Relaxed structures from a DFT study of the Si vacancy on Si-terminated MnP-type NiSi(011)

They can include metastable forms and reference structures, such as a clean host or a free molecule. Learned potentials proposed many of the starting structures, and made any amorphous part.

A slab (Ni48Si55), relaxed in r2SCAN with the first 40 atoms held:
103
Lattice="10.2218 -6.4968 0 10.2218 6.4968 0 0 0 24" pbc="T T F"
Si 11.136 -5.131 6.5
Si 6.753 -1.883 6.5
Si 11.863 -1.883 6.5
Si 16.974 -1.883 6.5
Si 6.025 1.366 6.5
Si 11.136 1.366 6.5
Si 16.246 1.366 6.5
Si 11.864 4.614 6.5
Si 9.308 -3.475 7.456
Si 14.419 -3.475 7.456
Si 3.469 -0.227 7.456
Si 8.58 -0.227 7.456
Si 13.691 -0.227 7.456
Si 18.802 -0.227 7.456
Si 9.308 3.022 7.456
Si 14.419 3.022 7.456
Ni 7.627 -4.775 8.236
Ni 12.738 -4.775 8.236
Ni 5.15 -1.527 8.236
Ni 10.261 -1.527 8.236
Ni 15.372 -1.527 8.236
Ni 7.627 1.722 8.236
Ni 12.738 1.722 8.236
Ni 10.261 4.97 8.236
Ni 10.183 -5.358 8.587
Ni 7.706 -2.11 8.587
Ni 12.816 -2.11 8.587
Ni 5.072 1.138 8.587
Ni 10.183 1.138 8.587
Ni 15.293 1.138 8.587
Ni 7.706 4.387 8.587
Ni 12.816 4.387 8.587
Si 6.025 -3.41 9.367
Si 11.136 -3.41 9.367
Si 1.642 -0.162 9.367
Si 6.753 -0.162 9.367
Si 11.863 -0.162 9.367
Si 16.974 -0.162 9.367
Si 6.025 3.087 9.367
Si 11.136 3.087 9.367
Si 8.597 -5.078 10.344
Si 4.183 -1.833 10.333
Si 9.299 -1.829 10.338
Si 14.416 -1.835 10.333
Si 3.482 1.428 10.333
Si 8.589 1.414 10.339
Si 13.699 1.422 10.328
Si 9.314 4.681 10.344
Ni 7.622 -3.151 11.124
Ni 12.748 -3.132 11.127
Ni 5.145 0.095 11.124
Ni 10.26 0.098 11.138
Ni 15.37 0.104 11.11
Ni 12.74 3.345 11.131
Ni 7.643 3.352 11.129
Ni 10.263 -6.385 11.186
Ni 2.601 -0.472 11.439
Ni 7.71 -0.469 11.445
Ni 12.832 -0.46 11.427
Ni 17.932 -0.479 11.429
Ni 10.182 2.77 11.442
Ni 15.279 2.773 11.439
Ni 10.18 -3.703 11.452
Ni 5.051 2.787 11.452
Si 11.885 -4.995 12.193
Si 6.051 -1.795 12.211
Si 11.188 -1.786 12.206
Si 16.268 -1.789 12.189
Si 6.714 1.471 12.202
Si 11.837 1.459 12.223
Si 16.934 1.454 12.219
Si 11.174 4.697 12.23
Si 8.582 -3.578 13.249
Si 4.194 -0.348 13.248
Si 14.422 -0.273 13.239
Si 9.284 -0.317 13.274
Si 19.463 -0.346 13.267
Si 8.613 2.926 13.264
Si 13.716 2.94 13.27
Si 13.586 -3.562 13.399
Ni 10.278 -4.942 13.779
Ni 7.583 -1.629 13.95
Ni 12.755 -1.557 13.854
Ni 17.794 -1.647 13.944
Ni 5.159 1.627 13.922
Ni 10.293 1.606 13.987
Ni 15.401 1.63 13.991
Ni 12.71 4.853 13.981
Ni 10.199 -2.254 14.097
Ni 15.315 -2.27 14.144
Ni 2.613 0.932 14.088
Ni 5.115 -2.26 14.205
Ni 7.66 0.987 14.175
Ni 12.788 1.019 14.195
Ni 17.862 0.982 14.203
Ni 10.217 4.243 14.214
Si 11.162 -0.398 14.888
Si 0.903 -0.237 14.853
Si 6.755 2.921 14.926
Si 6.804 -3.552 14.963
Si 5.98 -0.295 14.951
Si 16.186 -0.343 14.969
Si 11.897 2.938 14.96

A slab (Ni48Si55), relaxed in r2SCAN with the first 40 atoms held:
103
Lattice="10.2218 -6.4968 0 10.2218 6.4968 0 0 0 24" pbc="T T F"
Si 11.136 -5.131 6.5
Si 6.753 -1.883 6.5
Si 11.863 -1.883 6.5
Si 16.974 -1.883 6.5
Si 6.025 1.366 6.5
Si 11.136 1.366 6.5
Si 16.246 1.366 6.5
Si 11.864 4.614 6.5
Si 9.308 -3.475 7.456
Si 14.419 -3.475 7.456
Si 3.469 -0.227 7.456
Si 8.58 -0.227 7.456
Si 13.691 -0.227 7.456
Si 18.802 -0.227 7.456
Si 9.308 3.022 7.456
Si 14.419 3.022 7.456
Ni 7.627 -4.775 8.236
Ni 12.738 -4.775 8.236
Ni 5.15 -1.527 8.236
Ni 10.261 -1.527 8.236
Ni 15.372 -1.527 8.236
Ni 7.627 1.722 8.236
Ni 12.738 1.722 8.236
Ni 10.261 4.97 8.236
Ni 10.183 -5.358 8.587
Ni 7.706 -2.11 8.587
Ni 12.816 -2.11 8.587
Ni 5.072 1.138 8.587
Ni 10.183 1.138 8.587
Ni 15.293 1.138 8.587
Ni 7.706 4.387 8.587
Ni 12.816 4.387 8.587
Si 6.025 -3.41 9.367
Si 11.136 -3.41 9.367
Si 1.642 -0.162 9.367
Si 6.753 -0.162 9.367
Si 11.863 -0.162 9.367
Si 16.974 -0.162 9.367
Si 6.025 3.087 9.367
Si 11.136 3.087 9.367
Si 4.177 -1.83 10.332
Si 9.257 -1.792 10.319
Si 14.433 -1.826 10.339
Si 3.474 1.408 10.333
Si 13.703 1.444 10.332
Si 9.304 4.665 10.35
Si 8.562 -5.065 10.351
Si 8.584 1.422 10.358
Ni 12.775 -3.147 11.098
Ni 5.141 0.106 11.121
Ni 15.39 0.114 11.104
Ni 7.625 3.352 11.136
Ni 10.246 -6.393 11.16
Ni 7.623 -3.118 11.189
Ni 10.265 0.147 11.163
Ni 12.75 3.344 11.166
Ni 10.145 -3.75 11.424
Ni 17.918 -0.478 11.437
Ni 12.871 -0.439 11.404
Ni 5.058 2.787 11.446
Ni 15.297 2.783 11.446
Ni 2.602 -0.473 11.455
Ni 7.707 -0.451 11.46
Ni 10.195 2.769 11.456
Si 11.126 -1.806 11.893
Si 11.849 -5.024 12.183
Si 6.005 -1.758 12.199
Si 16.269 -1.794 12.242
Si 6.714 1.468 12.229
Si 16.984 1.487 12.241
Si 11.161 4.704 12.231
Si 11.875 1.486 12.33
Si 14.469 -0.185 13.2
Si 13.754 -3.523 13.303
Si 19.451 -0.368 13.251
Si 4.176 -0.275 13.28
Si 8.582 2.954 13.284
Si 13.749 2.979 13.3
Si 8.772 -3.404 13.367
Si 9.253 -0.299 13.397
Ni 11.621 -3.066 13.629
Ni 11.432 -0.49 13.559
Ni 10.247 -5.002 13.808
Ni 7.535 -1.565 13.885
Ni 17.776 -1.613 14
Ni 5.179 1.665 13.98
Ni 10.27 1.688 13.958
Ni 15.47 1.694 14.021
Ni 12.707 4.892 13.981
Ni 2.564 1.032 14.12
Ni 5.107 -2.197 14.22
Ni 7.625 1.024 14.226
Ni 17.936 1.051 14.219
Ni 10.209 4.258 14.223
Ni 15.296 -2.153 14.277
Ni 12.975 1.083 14.323
Si 13.044 -1.53 14.705
Si 6.864 -3.463 14.903
Si 0.888 -0.249 14.891
Si 11.877 2.931 14.944
Si 5.958 -0.264 15.018
Si 16.241 -0.218 15.002
Si 6.77 2.966 15.004

A slab (Ni48Si55), relaxed in r2SCAN with the first 40 atoms held:
103
Lattice="10.2218 -6.4968 0 10.2218 6.4968 0 0 0 24" pbc="T T F"
Si 11.136 -5.131 6.5
Si 6.753 -1.883 6.5
Si 11.863 -1.883 6.5
Si 16.974 -1.883 6.5
Si 6.025 1.366 6.5
Si 11.136 1.366 6.5
Si 16.246 1.366 6.5
Si 11.864 4.614 6.5
Si 9.308 -3.475 7.456
Si 14.419 -3.475 7.456
Si 3.469 -0.227 7.456
Si 8.58 -0.227 7.456
Si 13.691 -0.227 7.456
Si 18.802 -0.227 7.456
Si 9.308 3.022 7.456
Si 14.419 3.022 7.456
Ni 7.627 -4.775 8.236
Ni 12.738 -4.775 8.236
Ni 5.15 -1.527 8.236
Ni 10.261 -1.527 8.236
Ni 15.372 -1.527 8.236
Ni 7.627 1.722 8.236
Ni 12.738 1.722 8.236
Ni 10.261 4.97 8.236
Ni 10.183 -5.358 8.587
Ni 7.706 -2.11 8.587
Ni 12.816 -2.11 8.587
Ni 5.072 1.138 8.587
Ni 10.183 1.138 8.587
Ni 15.293 1.138 8.587
Ni 7.706 4.387 8.587
Ni 12.816 4.387 8.587
Si 6.025 -3.41 9.367
Si 11.136 -3.41 9.367
Si 1.642 -0.162 9.367
Si 6.753 -0.162 9.367
Si 11.863 -0.162 9.367
Si 16.974 -0.162 9.367
Si 6.025 3.087 9.367
Si 11.136 3.087 9.367
Si 9.298 -1.854 10.349
Si 14.394 -1.851 10.341
Si 4.166 -1.83 10.333
Si 8.568 1.429 10.325
Si 13.713 1.45 10.326
Si 9.301 4.654 10.339
Si 8.589 -5.031 10.377
Si 3.436 1.438 10.358
Ni 10.242 -6.41 11.143
Ni 5.122 0.108 11.116
Ni 10.259 0.13 11.055
Ni 15.394 0.093 11.053
Ni 7.595 -3.118 11.195
Ni 12.726 -3.12 11.187
Ni 7.631 3.335 11.156
Ni 12.746 3.345 11.164
Ni 7.696 -0.478 11.393
Ni 17.933 -0.503 11.422
Ni 12.857 -0.425 11.422
Ni 5.054 2.761 11.435
Ni 10.175 2.755 11.44
Ni 10.154 -3.682 11.489
Ni 2.592 -0.469 11.475
Ni 15.301 2.766 11.457
Si 11.139 -1.676 12.144
Si 11.779 -5.065 12.237
Si 6.005 -1.756 12.164
Si 16.26 -1.808 12.206
Si 6.713 1.437 12.231
Si 16.996 1.437 12.21
Si 11.832 1.462 12.248
Si 11.163 4.684 12.228
Si 9.203 -0.161 13.138
Si 19.475 -0.405 13.246
Si 14.526 -0.214 13.152
Si 13.805 -3.613 13.299
Si 4.195 -0.357 13.296
Si 8.601 2.905 13.292
Si 13.747 2.866 13.32
Ni 11.695 -3.214 13.668
Si 9.426 -2.842 13.826
Ni 7.583 -1.523 13.821
Ni 10.151 -5.009 13.917
Ni 17.786 -1.682 13.942
Ni 5.205 1.595 13.999
Ni 10.268 1.595 13.962
Ni 15.477 1.619 14.037
Ni 12.721 4.794 13.993
Ni 2.603 0.944 14.121
Ni 5.163 -2.285 14.168
Ni 15.302 -2.215 14.242
Ni 12.808 0.842 14.153
Ni 17.889 0.864 14.198
Ni 7.626 1.018 14.245
Ni 10.237 4.195 14.209
Ni 10.882 -0.991 14.299
Si 7.082 -3.558 14.422
Si 13.052 -1.537 14.562
Si 0.9 -0.291 14.851
Si 11.885 2.788 14.909
Si 5.982 -0.338 15.006
Si 16.227 -0.329 15.016
Si 6.771 2.949 14.998

A slab (Ni48Si55), relaxed in r2SCAN with the first 40 atoms held:
103
Lattice="10.2218 -6.4968 0 10.2218 6.4968 0 0 0 24" pbc="T T F"
Si 11.136 -5.131 6.5
Si 6.753 -1.883 6.5
Si 11.863 -1.883 6.5
Si 16.974 -1.883 6.5
Si 6.025 1.366 6.5
Si 11.136 1.366 6.5
Si 16.246 1.366 6.5
Si 11.864 4.614 6.5
Si 9.308 -3.475 7.456
Si 14.419 -3.475 7.456
Si 3.469 -0.227 7.456
Si 8.58 -0.227 7.456
Si 13.691 -0.227 7.456
Si 18.802 -0.227 7.456
Si 9.308 3.022 7.456
Si 14.419 3.022 7.456
Ni 7.627 -4.775 8.236
Ni 12.738 -4.775 8.236
Ni 5.15 -1.527 8.236
Ni 10.261 -1.527 8.236
Ni 15.372 -1.527 8.236
Ni 7.627 1.722 8.236
Ni 12.738 1.722 8.236
Ni 10.261 4.97 8.236
Ni 10.183 -5.358 8.587
Ni 7.706 -2.11 8.587
Ni 12.816 -2.11 8.587
Ni 5.072 1.138 8.587
Ni 10.183 1.138 8.587
Ni 15.293 1.138 8.587
Ni 7.706 4.387 8.587
Ni 12.816 4.387 8.587
Si 6.025 -3.41 9.367
Si 11.136 -3.41 9.367
Si 1.642 -0.162 9.367
Si 6.753 -0.162 9.367
Si 11.863 -0.162 9.367
Si 16.974 -0.162 9.367
Si 6.025 3.087 9.367
Si 11.136 3.087 9.367
Si 8.568 -5.085 10.337
Si 4.196 -1.825 10.335
Si 9.307 -1.794 10.35
Si 14.432 -1.816 10.337
Si 3.497 1.377 10.321
Si 13.698 1.437 10.333
Si 9.294 4.673 10.348
Si 8.611 1.407 10.37
Ni 12.773 -3.181 11.039
Ni 7.636 -3.133 11.127
Ni 5.167 0.095 11.137
Ni 7.621 3.359 11.135
Ni 12.748 3.357 11.149
Ni 10.243 -6.393 11.155
Ni 10.295 0.115 11.217
Ni 15.35 0.118 11.186
Ni 10.158 -3.756 11.414
Ni 2.602 -0.485 11.441
Ni 12.848 -0.468 11.37
Ni 17.894 -0.474 11.45
Ni 5.066 2.779 11.434
Ni 10.19 2.787 11.449
Ni 15.288 2.797 11.439
Ni 7.75 -0.458 11.487
Si 11.209 -1.901 12.072
Si 11.852 -5.022 12.188
Si 6.083 -1.782 12.241
Si 6.744 1.475 12.201
Si 16.963 1.495 12.205
Si 11.153 4.716 12.239
Si 16.218 -1.79 12.255
Si 11.892 1.537 12.294
Si 13.645 -3.602 13.199
Si 8.618 -3.512 13.274
Si 4.196 -0.322 13.255
Si 14.21 -0.251 13.303
Si 19.453 -0.302 13.265
Si 8.588 2.99 13.284
Si 13.743 3.069 13.265
Si 9.372 -0.309 13.514
Ni 11.609 -0.328 13.546
Ni 10.275 -4.904 13.803
Ni 5.172 1.647 13.897
Ni 15.402 1.671 13.915
Ni 2.468 -1.563 13.99
Ni 7.609 -1.586 14
Ni 17.745 -1.593 13.972
Ni 10.309 1.773 13.964
Ni 10.377 -2.347 14.071
Ni 2.614 0.979 14.084
Ni 5.14 -2.209 14.242
Ni 15.18 -2.214 14.247
Ni 7.665 1.022 14.186
Ni 17.862 1.015 14.192
Ni 10.181 4.337 14.235
Ni 12.95 1.327 14.403
Si 12.766 -1.882 14.636
Si 16.125 -0.251 14.91
Si 0.893 -0.17 14.882
Si 6.721 2.96 14.934
Si 6.808 -3.541 14.958
Si 5.99 -0.245 14.964
Si 11.832 3.081 15.023

A slab (Ni48Si55), relaxed in r2SCAN with the first 40 atoms held:
103
Lattice="10.2218 -6.4968 0 10.2218 6.4968 0 0 0 24" pbc="T T F"
Si 11.136 -5.131 6.5
Si 6.753 -1.883 6.5
Si 11.863 -1.883 6.5
Si 16.974 -1.883 6.5
Si 6.025 1.366 6.5
Si 11.136 1.366 6.5
Si 16.246 1.366 6.5
Si 11.864 4.614 6.5
Si 9.308 -3.475 7.456
Si 14.419 -3.475 7.456
Si 3.469 -0.227 7.456
Si 8.58 -0.227 7.456
Si 13.691 -0.227 7.456
Si 18.802 -0.227 7.456
Si 9.308 3.022 7.456
Si 14.419 3.022 7.456
Ni 7.627 -4.775 8.236
Ni 12.738 -4.775 8.236
Ni 5.15 -1.527 8.236
Ni 10.261 -1.527 8.236
Ni 15.372 -1.527 8.236
Ni 7.627 1.722 8.236
Ni 12.738 1.722 8.236
Ni 10.261 4.97 8.236
Ni 10.183 -5.358 8.587
Ni 7.706 -2.11 8.587
Ni 12.816 -2.11 8.587
Ni 5.072 1.138 8.587
Ni 10.183 1.138 8.587
Ni 15.293 1.138 8.587
Ni 7.706 4.387 8.587
Ni 12.816 4.387 8.587
Si 6.025 -3.41 9.367
Si 11.136 -3.41 9.367
Si 1.642 -0.162 9.367
Si 6.753 -0.162 9.367
Si 11.863 -0.162 9.367
Si 16.974 -0.162 9.367
Si 6.025 3.087 9.367
Si 11.136 3.087 9.367
Si 8.591 -5.082 10.339
Si 4.176 -1.824 10.34
Si 9.291 -1.817 10.33
Si 14.409 -1.813 10.344
Si 3.474 1.425 10.33
Si 8.59 1.416 10.335
Si 13.694 1.423 10.339
Si 9.306 4.685 10.337
Ni 7.622 -3.149 11.115
Ni 12.749 -3.133 11.134
Ni 5.142 0.105 11.123
Ni 10.27 0.115 11.127
Ni 12.735 3.349 11.146
Ni 7.642 3.36 11.113
Ni 10.263 -6.388 11.158
Ni 15.355 0.103 11.175
Ni 10.169 -3.72 11.438
Ni 17.931 -0.468 11.448
Ni 5.063 2.784 11.435
Ni 10.183 2.782 11.422
Ni 15.275 2.778 11.44
Ni 2.591 -0.455 11.459
Ni 7.731 -0.459 11.457
Ni 12.824 -0.463 11.46
Si 11.149 -1.783 12.136
Si 11.847 -4.993 12.232
Si 6.066 -1.782 12.201
Si 16.28 -1.797 12.219
Si 6.736 1.474 12.183
Si 11.818 1.464 12.242
Si 16.942 1.467 12.207
Si 11.158 4.707 12.234
Si 8.58 -3.593 13.241
Si 4.196 -0.346 13.247
Si 8.621 2.98 13.242
Si 13.684 -3.499 13.272
Si 14.304 -0.417 13.328
Si 19.514 -0.282 13.296
Si 13.705 2.918 13.272
Si 9.403 -0.319 13.362
Ni 10.317 -4.848 13.929
Ni 7.617 -1.627 13.926
Ni 5.191 1.621 13.892
Ni 15.381 1.577 13.927
Ni 10.256 1.68 13.909
Ni 10.224 -2.288 14.042
Ni 17.829 -1.622 13.972
Ni 12.712 4.849 13.984
Ni 2.638 0.97 14.116
Ni 7.699 0.974 14.134
Ni 5.115 -2.271 14.175
Ni 15.353 -2.306 14.183
Ni 12.768 0.957 14.201
Ni 17.857 0.976 14.196
Ni 10.224 4.307 14.236
Si 12.013 -1.093 14.684
Si 6.779 -3.566 14.923
Ni 12.193 -3.294 14.855
Si 6.017 -0.304 14.907
Si 16.179 -0.344 14.936
Si 0.946 -0.199 14.91
Si 6.822 2.889 14.932
Si 11.851 2.894 14.904

A slab (Ni96Si111), relaxed in r2SCAN with the first 80 atoms held:
207
Lattice="10.2218 -12.9937 0 10.2218 12.9937 0 0 0 24" pbc="T T F"
Si 11.136 -11.628 6.5
Si 6.753 -8.38 6.5
Si 11.863 -8.38 6.5
Si 6.025 -5.131 6.5
Si 11.136 -5.131 6.5
Si 16.246 -5.131 6.5
Si 1.642 -1.883 6.5
Si 6.753 -1.883 6.5
Si 11.863 -1.883 6.5
Si 16.974 -1.883 6.5
Si 6.025 1.366 6.5
Si 11.136 1.366 6.5
Si 16.246 1.366 6.5
Si 6.753 4.614 6.5
Si 11.863 4.614 6.5
Si 11.136 7.862 6.5
Si 9.308 -9.972 7.456
Si 8.58 -6.723 7.456
Si 13.691 -6.723 7.456
Si 4.197 -3.475 7.456
Si 9.308 -3.475 7.456
Si 14.419 -3.475 7.456
Si 3.469 -0.227 7.456
Si 8.58 -0.227 7.456
Si 13.691 -0.227 7.456
Si 18.802 -0.227 7.456
Si 4.197 3.022 7.456
Si 9.308 3.022 7.456
Si 14.419 3.022 7.456
Si 8.58 6.27 7.456
Si 13.691 6.27 7.456
Si 9.308 9.519 7.456
Ni 10.261 -8.023 8.236
Ni 7.627 -4.775 8.236
Ni 12.738 -4.775 8.236
Ni 5.15 -1.527 8.236
Ni 10.261 -1.527 8.236
Ni 15.372 -1.527 8.236
Ni 2.516 1.722 8.236
Ni 7.627 1.722 8.236
Ni 12.738 1.722 8.236
Ni 17.849 1.722 8.236
Ni 5.15 4.97 8.236
Ni 10.261 4.97 8.236
Ni 15.372 4.97 8.236
Ni 7.627 8.219 8.236
Ni 12.738 8.219 8.236
Ni 10.261 11.467 8.236
Ni 10.183 -11.855 8.587
Ni 7.706 -8.607 8.587
Ni 12.816 -8.607 8.587
Ni 5.072 -5.358 8.587
Ni 10.183 -5.358 8.587
Ni 15.293 -5.358 8.587
Ni 2.595 -2.11 8.587
Ni 7.706 -2.11 8.587
Ni 12.816 -2.11 8.587
Ni 17.927 -2.11 8.587
Ni 5.072 1.138 8.587
Ni 10.183 1.138 8.587
Ni 15.293 1.138 8.587
Ni 7.706 4.387 8.587
Ni 12.816 4.387 8.587
Ni 10.183 7.635 8.587
Si 11.136 -9.907 9.367
Si 6.753 -6.659 9.367
Si 11.863 -6.659 9.367
Si 6.025 -3.41 9.367
Si 11.136 -3.41 9.367
Si 16.246 -3.41 9.367
Si 1.642 -0.162 9.367
Si 6.753 -0.162 9.367
Si 11.863 -0.162 9.367
Si 16.974 -0.162 9.367
Si 6.025 3.087 9.367
Si 11.136 3.087 9.367
Si 16.246 3.087 9.367
Si 6.753 6.335 9.367
Si 11.863 6.335 9.367
Si 11.136 9.584 9.367
Si 9.305 -8.329 10.336
Si 8.588 -5.09 10.337
Si 13.698 -5.073 10.33
Si 4.187 -1.841 10.335
Si 9.298 -1.837 10.335
Si 14.411 -1.836 10.333
Si 3.484 1.426 10.332
Si 8.587 1.413 10.333
Si 13.695 1.411 10.331
Si 18.818 1.415 10.343
Si 4.195 4.663 10.333
Si 9.305 4.663 10.331
Si 14.408 4.66 10.332
Si 8.588 7.913 10.335
Si 13.699 7.907 10.332
Si 9.309 11.173 10.344
Ni 7.625 -9.648 11.123
Ni 12.75 -9.632 11.13
Ni 5.143 -6.403 11.128
Ni 10.26 -6.398 11.144
Ni 15.373 -6.391 11.113
Ni 2.521 -3.16 11.132
Ni 7.634 -3.158 11.134
Ni 17.855 -3.152 11.133
Ni 12.741 -3.146 11.131
Ni 5.146 0.089 11.123
Ni 10.257 0.093 11.127
Ni 15.364 0.094 11.129
Ni 7.637 3.349 11.121
Ni 12.739 3.343 11.129
Ni 10.257 6.593 11.131
Ni 10.263 -12.887 11.181
Ni 10.184 -10.204 11.45
Ni 7.711 -6.977 11.44
Ni 12.831 -6.957 11.428
Ni 5.066 -3.731 11.441
Ni 10.175 -3.728 11.447
Ni 15.287 -3.724 11.44
Ni 2.603 -0.479 11.438
Ni 7.713 -0.475 11.443
Ni 12.823 -0.476 11.44
Ni 17.928 -0.485 11.434
Ni 10.178 2.769 11.436
Ni 15.277 2.767 11.435
Ni 7.717 6.023 11.435
Ni 12.821 6.018 11.439
Ni 10.177 9.268 11.442
Ni 5.05 2.786 11.454
Si 11.189 -8.286 12.209
Si 6.724 -5.048 12.217
Si 11.84 -5.033 12.223
Si 6.061 -1.801 12.215
Si 11.164 -1.792 12.215
Si 16.267 -1.793 12.218
Si 1.666 1.495 12.195
Si 6.714 1.468 12.199
Si 11.834 1.454 12.213
Si 16.94 1.455 12.211
Si 6.053 4.708 12.19
Si 11.161 4.703 12.211
Si 16.263 4.701 12.204
Si 11.835 7.948 12.213
Si 6.721 7.953 12.22
Si 11.175 11.19 12.229
Si 8.589 -10.075 13.247
Si 14.421 -6.768 13.239
Si 4.197 -0.357 13.245
Si 8.6 2.933 13.248
Si 9.282 -6.809 13.276
Si 3.492 -3.578 13.266
Si 8.607 -3.571 13.27
Si 13.716 -3.541 13.263
Si 9.289 -0.313 13.255
Si 14.399 -0.304 13.261
Si 19.47 -0.346 13.267
Si 13.705 2.936 13.256
Si 9.281 6.184 13.257
Si 14.399 6.181 13.259
Si 8.598 9.437 13.264
Si 3.364 2.933 13.403
Ni 10.284 -11.44 13.785
Ni 7.58 -8.127 13.932
Ni 12.756 -8.051 13.856
Ni 5.164 1.624 13.921
Ni 7.591 4.864 13.938
Ni 5.18 -4.884 13.966
Ni 10.298 -4.886 13.987
Ni 15.405 -4.86 13.982
Ni 2.495 -1.663 13.983
Ni 7.602 -1.63 13.968
Ni 12.706 -1.608 13.961
Ni 17.798 -1.632 13.973
Ni 10.286 1.624 13.957
Ni 15.393 1.626 13.963
Ni 12.703 4.869 13.956
Ni 10.284 8.114 13.958
Ni 10.199 -8.745 14.102
Ni 2.62 0.924 14.088
Ni 5.1 4.228 14.142
Ni 7.662 -5.51 14.2
Ni 12.794 -5.463 14.197
Ni 5.121 -2.271 14.201
Ni 10.218 -2.251 14.195
Ni 15.328 -2.246 14.206
Ni 7.665 0.988 14.173
Ni 12.773 0.996 14.195
Ni 17.869 0.988 14.196
Ni 10.215 4.238 14.189
Ni 15.323 4.239 14.191
Ni 7.66 7.486 14.201
Ni 12.772 7.471 14.193
Ni 10.223 10.733 14.215
Si 0.909 -0.246 14.848
Si 11.166 -6.886 14.887
Si 5.979 -0.298 14.945
Si 6.759 2.926 14.926
Si 17.016 2.944 14.95
Si 5.992 -6.82 14.966
Si 6.795 -3.568 14.965
Si 17.011 -3.555 14.973
Si 11.901 -3.541 14.96
Si 11.092 -0.305 14.968
Si 16.196 -0.304 14.983
Si 11.895 2.939 14.963
Si 5.974 6.16 14.953
Si 11.092 6.178 14.965
Si 11.897 9.412 14.96
